Relaxed point defects in Ag2HfTeO6 (R3)

Each is one defect in a periodic cell, named by the atoms that it adds and removes. Nearby atoms may have rearranged, and its site needn't be the most stable one. Unless it was free, the lattice is the bulk crystal's, which may come from another functional.

N in place of one O atom (Ag12Hf6NO35Te6, charge +3), loosely relaxed in HSE06:
60
Lattice="-2.7221 -7.858 5.4197 -8.1662 1.5716 5.4197 -8.1662 -1.5716 -5.4197" pbc="T T T"
Ag -8.183 -1.571 -5.12
O -9.715 -4.54 -2.222
O -7.252 -3.459 -2.231
O -10.196 -1.445 -2.202
O -4.9 -1.447 -2.115
Ag -10.754 -6.235 -0.967
Ag -13.483 -1.664 -1.013
Ag -8.152 -1.637 -1.033
Ag -8.161 -4.744 -0.018
Ag -13.575 -4.742 0.052
Ag -5.424 -0.179 0.1
O -12 -7.544 1.034
O -11.452 -4.611 1.028
O -14.749 -2.892 1.016
O -3.806 -2.907 0.995
O -11.863 -1.795 1.013
O -14.166 0.086 1.048
O -3.255 0.059 1.03
O -9.162 -6.562 1.144
O -5.986 -4.772 1.124
O -9.226 -2.902 1.078
O -6.492 -2.032 1.151
Te -16.347 -3.144 2.048
Te -10.905 -3.096 2.037
Te -13.567 -7.874 2.081
Te -5.315 -3.248 2.081
Te -8.236 -7.874 2.168
Hf -13.637 -1.553 2.221
Hf -10.913 -6.237 2.283
Hf -2.698 -1.563 2.258
Hf -5.646 -6.258 2.516
Hf -8.054 -2.018 2.489
O -7.606 -0.133 3.099
O -12.707 -6.591 3.24
O -15.724 -4.559 3.242
O -4.571 -4.646 3.168
O -10.299 -4.509 3.238
O -12.433 -2.895 3.183
O -4.498 -1.919 3.195
O -9.967 -1.834 3.19
O -15.12 -7.759 3.251
O -9.817 -7.704 3.261
O -7.359 -6.605 3.411
O -6.858 -3.293 3.354
Ag -13.753 -4.421 4.216
Ag -10.941 0.035 4.327
Ag -8.375 -4.814 4.535
Ag -10.738 -2.925 5.31
Ag -13.7 -7.747 5.353
O -12.304 -5.274 5.826
N -11.818 -6.372 5.859
O -9.219 -0.364 6.398
O -6.447 -5.036 6.511
O -8.76 -3.138 6.513
O -9.261 -6.015 6.565
O -14.722 -6.068 6.67
Hf -8.047 -4.712 7.741
Te -10.682 -6.334 7.806
O -12.369 -5.938 8.604
O -9.75 -5.21 8.95

N in place of one O atom (Ag12Hf6NO35Te6, charge +2, atomic moments summing to 0.7 μB), loosely relaxed in HSE06:
60
Lattice="-2.7221 -7.858 5.4197 -8.1662 1.5716 5.4197 -8.1662 -1.5716 -5.4197" pbc="T T T"
Ag -8.193 -1.585 -5.221
O -9.756 -4.561 -2.242
O -7.29 -3.456 -2.219
O -10.185 -1.481 -2.212
O -4.867 -1.471 -2.121
Ag -10.846 -6.261 -0.968
Ag -13.514 -1.612 -0.999
Ag -8.164 -1.626 -0.993
Ag -8.218 -4.762 -0.019
Ag -13.529 -4.717 0.029
Ag -10.901 -0.022 -0.023
Ag -5.413 -0.162 0.064
O -14.752 -2.905 1.041
O -3.873 -2.859 0.975
O -3.236 0.07 1.019
O -11.948 -7.57 1.066
O -9.186 -6.617 1.131
O -6.095 -4.667 1.095
O -11.437 -4.646 1.083
O -9.245 -2.886 1.123
O -11.895 -1.855 1.051
O -14.216 0.023 1.084
O -6.544 -1.96 1.174
Te -13.531 -7.884 2.089
Te -8.215 -7.912 2.142
Te -16.363 -3.15 2.054
Te -5.373 -3.207 2.081
Te -10.913 -3.121 2.092
Hf -2.721 -1.576 2.23
Hf -10.867 -6.266 2.339
Hf -5.588 -6.281 2.29
Hf -13.648 -1.592 2.282
Hf -8.096 -1.946 2.526
O -4.628 -4.637 3.108
O -7.65 -0.054 3.075
O -15.085 -7.763 3.244
O -12.446 -2.951 3.234
O -4.517 -1.896 3.203
O -10.001 -1.834 3.238
O -9.754 -7.718 3.302
O -12.655 -6.634 3.269
O -7.283 -6.626 3.288
O -15.751 -4.544 3.264
O -10.252 -4.524 3.269
O -6.886 -3.202 3.391
Ag -13.737 -4.644 4.143
Ag -10.875 0.138 4.286
Ag -8.279 -4.899 4.512
Ag -10.797 -2.969 5.384
N -11.789 -6.232 5.896
O -12.401 -5.107 5.987
O -9.222 -0.37 6.393
O -6.367 -5.004 6.527
O -8.747 -3.144 6.5
O -14.771 -6.138 6.566
O -9.114 -6.066 6.603
Te -10.677 -6.26 7.719
Hf -7.999 -4.712 7.731
O -12.344 -5.872 8.612
O -9.746 -5.137 8.885

N in place of one O atom (Ag12Hf6NO35Te6, charge +1, atomic moments summing to 1.6 μB), loosely relaxed in HSE06:
60
Lattice="-2.7221 -7.858 5.4197 -8.1662 1.5716 5.4197 -8.1662 -1.5716 -5.4197" pbc="T T T"
O -9.735 -4.547 -2.137
O -7.299 -3.398 -2.091
O -10.251 -1.381 -2.133
O -4.813 -1.354 -2.126
Ag -8.04 -1.354 -1.19
Ag -10.811 -6.409 -1.136
Ag -13.575 -1.45 -1.025
Ag -7.956 -4.889 -0.064
Ag -10.953 -0.056 -0.007
Ag -13.692 -4.617 0.055
Ag -5.432 0.009 0.069
N -9.09 -1.75 0.603
O -9.489 -2.948 0.701
O -11.981 -7.634 1.046
O -9.15 -6.591 0.997
O -11.573 -4.605 1.086
O -6.022 -4.531 1.099
O -14.749 -2.794 1.143
O -3.853 -2.768 1.088
O -1.04 -1.821 1.132
O -14.189 0.083 1.107
O -3.292 0.072 1.1
O -11.981 -1.858 1.175
O -6.455 -1.764 1.306
Te -13.585 -7.835 2.088
Te -8.119 -7.82 2.066
Te -16.357 -3.095 2.124
Hf -10.873 -6.286 2.152
Hf -5.406 -6.228 2.239
Te -11.091 -3.166 2.22
Te -5.388 -3.103 2.174
Hf -13.687 -1.493 2.378
Hf -2.714 -1.531 2.356
Hf -7.996 -1.551 2.675
O -7.228 -6.516 3.141
O -9.953 -1.929 3.115
O -15.149 -7.634 3.209
O -9.687 -7.604 3.195
O -12.611 -6.602 3.226
O -15.702 -4.559 3.204
O -10.287 -4.574 3.203
O -4.705 -4.562 3.219
O -6.945 -3.07 3.396
O -12.538 -2.93 3.396
O -4.483 -1.873 3.35
O -7.563 0.014 3.595
Ag -13.659 -4.854 4.368
Ag -8.236 -4.802 4.376
Ag -10.831 0.212 4.395
Ag -10.879 -3 5.547
O -9.199 -5.842 6.248
O -11.957 -4.926 6.345
O -14.675 -6.075 6.457
O -6.378 -4.996 6.464
O -8.74 -2.99 6.455
Te -10.9 -6.239 7.313
Hf -8.133 -4.687 7.563
O -9.929 -5.11 8.51
O -12.435 -5.996 8.612
Ag -10.904 -6.292 10.766

N in place of one O atom (Ag12Hf6NO35Te6, atomic moments summing to 0.8 μB), loosely relaxed in HSE06:
60
Lattice="-2.7221 -7.858 5.4197 -8.1662 1.5716 5.4197 -8.1662 -1.5716 -5.4197" pbc="T T T"
O -9.73 -4.545 -2.164
O -7.278 -3.399 -2.177
O -10.247 -1.423 -2.191
O -4.847 -1.401 -2.184
Ag -10.855 -6.323 -1.078
Ag -13.609 -1.552 -1.055
Ag -8.159 -1.326 -0.908
Ag -8.134 -4.644 0.012
Ag -5.455 -0.064 0.007
Ag -10.754 0.021 0.075
N -8.754 -0.031 0.92
O -12.033 -7.61 1.027
O -9.179 -6.59 0.996
O -11.496 -4.618 1.032
O -14.183 0.065 1.032
O -5.999 -4.657 1.06
O -14.752 -2.855 1.071
O -9.292 -2.912 1.131
O -3.846 -2.866 1.073
O -6.477 -1.908 1.124
O -1.043 -1.887 1.077
O -11.894 -1.827 1.087
O -3.327 0.055 1.081
Te -8.166 -7.842 2.045
Te -13.616 -7.857 2.088
Te -5.426 -3.162 2.115
Te -16.34 -3.127 2.114
Te -10.921 -3.134 2.101
Hf -10.901 -6.267 2.189
Hf -5.425 -6.295 2.249
Hf -2.727 -1.564 2.304
Hf -13.638 -1.543 2.281
Hf -8.165 -1.642 2.379
O -9.731 -7.655 3.168
O -12.674 -6.578 3.192
O -7.241 -6.575 3.178
O -15.691 -4.563 3.246
O -10.308 -4.585 3.228
O -4.774 -4.607 3.228
O -12.487 -2.964 3.222
O -7.531 0.114 3.213
O -15.144 -7.659 3.27
O -6.979 -3.046 3.282
O -9.995 -1.882 3.279
O -4.516 -1.898 3.271
Ag -8.245 -4.794 4.384
Ag -13.583 -4.727 4.372
Ag -10.915 0.027 4.393
Ag -10.869 -3.119 5.447
Ag -8.192 1.549 5.396
Ag -5.496 -3.128 5.453
O -14.712 -6.058 6.453
O -9.254 -6.041 6.454
O -11.89 -4.999 6.465
O -6.486 -5.041 6.48
O -8.741 -3.073 6.504
Te -10.879 -6.315 7.449
Hf -8.16 -4.705 7.701
O -12.446 -6.164 8.597
O -9.969 -5.063 8.622

N in place of one O atom (Ag12Hf6NO35Te6, charge -1), loosely relaxed in HSE06:
60
Lattice="-2.7221 -7.858 5.4197 -8.1662 1.5716 5.4197 -8.1662 -1.5716 -5.4197" pbc="T T T"
O -9.726 -4.536 -2.156
O -7.27 -3.387 -2.159
O -10.254 -1.424 -2.215
O -4.829 -1.386 -2.197
Ag -10.837 -6.351 -1.085
Ag -13.606 -1.573 -1.047
Ag -8.184 -1.319 -0.902
Ag -8.114 -4.644 0.029
Ag -5.524 -0.038 -0.005
Ag -10.748 0.037 0.125
O -12.042 -7.633 1.014
O -9.2 -6.59 0.971
O -11.513 -4.631 1.041
N -8.71 -0.05 0.984
O -14.181 0.068 1.037
O -5.99 -4.655 1.075
O -9.309 -2.949 1.132
O -3.837 -2.888 1.091
O -14.746 -2.848 1.09
O -11.931 -1.875 1.094
O -6.431 -1.908 1.134
O -1.028 -1.877 1.084
O -3.347 0.046 1.063
Te -8.168 -7.825 2.034
Te -13.633 -7.864 2.071
Te -5.426 -3.163 2.14
Te -16.332 -3.114 2.13
Te -10.924 -3.15 2.118
Hf -10.918 -6.283 2.175
Hf -5.41 -6.301 2.258
Hf -8.179 -1.587 2.304
Hf -2.725 -1.568 2.285
Hf -13.629 -1.538 2.297
O -15.167 -7.679 3.239
O -9.727 -7.651 3.15
O -12.692 -6.58 3.166
O -7.248 -6.565 3.175
O -10.328 -4.617 3.233
O -4.77 -4.614 3.247
O -12.493 -2.972 3.247
O -15.692 -4.556 3.256
O -6.974 -3.025 3.29
O -9.996 -1.919 3.297
O -4.486 -1.91 3.29
O -7.524 0.121 3.267
Ag -13.574 -4.762 4.4
Ag -8.239 -4.747 4.375
Ag -10.871 0.036 4.354
Ag -10.858 -3.134 5.45
Ag -8.174 1.55 5.351
Ag -5.508 -3.113 5.45
O -14.736 -6.01 6.432
O -9.235 -5.98 6.426
O -11.9 -4.998 6.454
O -6.484 -5.032 6.47
O -8.735 -3.051 6.513
Te -10.882 -6.356 7.406
Hf -8.173 -4.706 7.697
O -12.435 -6.13 8.615
O -9.97 -5.077 8.597
